Relaxed crystal structures

Au2SbAsTe2 (P21/c), relaxed in r2SCAN:
{"group": "P2_1/c", "cell": {"a": 11.823, "b": 4.662, "c": 12.326, "beta": 105.01}, "sites": [["Au", "4e", 0.8808, 0.9333, 0.1262], ["Au", "4e", 0.625, 0.5472, 0.8726], ["Te", "4e", 0.0529, 0.3615, 0.1451], ["Te", "4e", 0.4514, 0.1373, 0.8538], ["Sb", "4e", 0.7209, 0.5078, 0.0936], ["As", "4e", 0.7829, 0.931, 0.9161]]}

Au2SbAsTe2 (P21/c), relaxed in r2SCAN+rVV10:
{"group": "P2_1/c", "cell": {"a": 11.809, "b": 4.495, "c": 12.213, "beta": 105.25}, "sites": [["Au", "4e", 0.8795, 0.9506, 0.1246], ["Au", "4e", 0.6268, 0.5296, 0.8741], ["Te", "4e", 0.0547, 0.3854, 0.1447], ["Te", "4e", 0.4503, 0.1126, 0.8544], ["Sb", "4e", 0.7211, 0.5039, 0.0979], ["As", "4e", 0.7823, 0.9355, 0.9121]]}

Au2SbAsTe2 (P21), relaxed in r2SCAN+rVV10:
{"group": "P2_1", "cell": {"a": 6.128, "b": 6.346, "c": 8.421, "beta": 88.57}, "sites": [["Au", "2a", 0.4922, 0.01, 0.2618], ["Au", "2a", 0.9806, 0.4876, 0.2502], ["Sb", "2a", 0.1088, 0.1155, 0.1393], ["Te", "2a", 0.8808, 0.8756, 0.3675], ["As", "2a", 0.6075, 0.3695, 0.3515], ["Te", "2a", 0.391, 0.6135, 0.1596]]}

Au2SbAsTe2 (P1), relaxed in r2SCAN+rVV10:
{"group": "P1", "cell": {"a": 6.296, "b": 4.482, "c": 6.284, "alpha": 75.99, "beta": 99.31, "gamma": 71.87}, "sites": [["Au", "1a", 0.256, 0.981, 0.244], ["Au", "1a", 0.7544, 0.9472, 0.7485], ["Te", "1a", 0.6092, 0.2204, 0.286], ["Te", "1a", 0.395, 0.7229, 0.7087], ["Sb", "1a", 0.9393, 0.7, 0.1947], ["As", "1a", 0.0788, 0.1644, 0.8189]]}
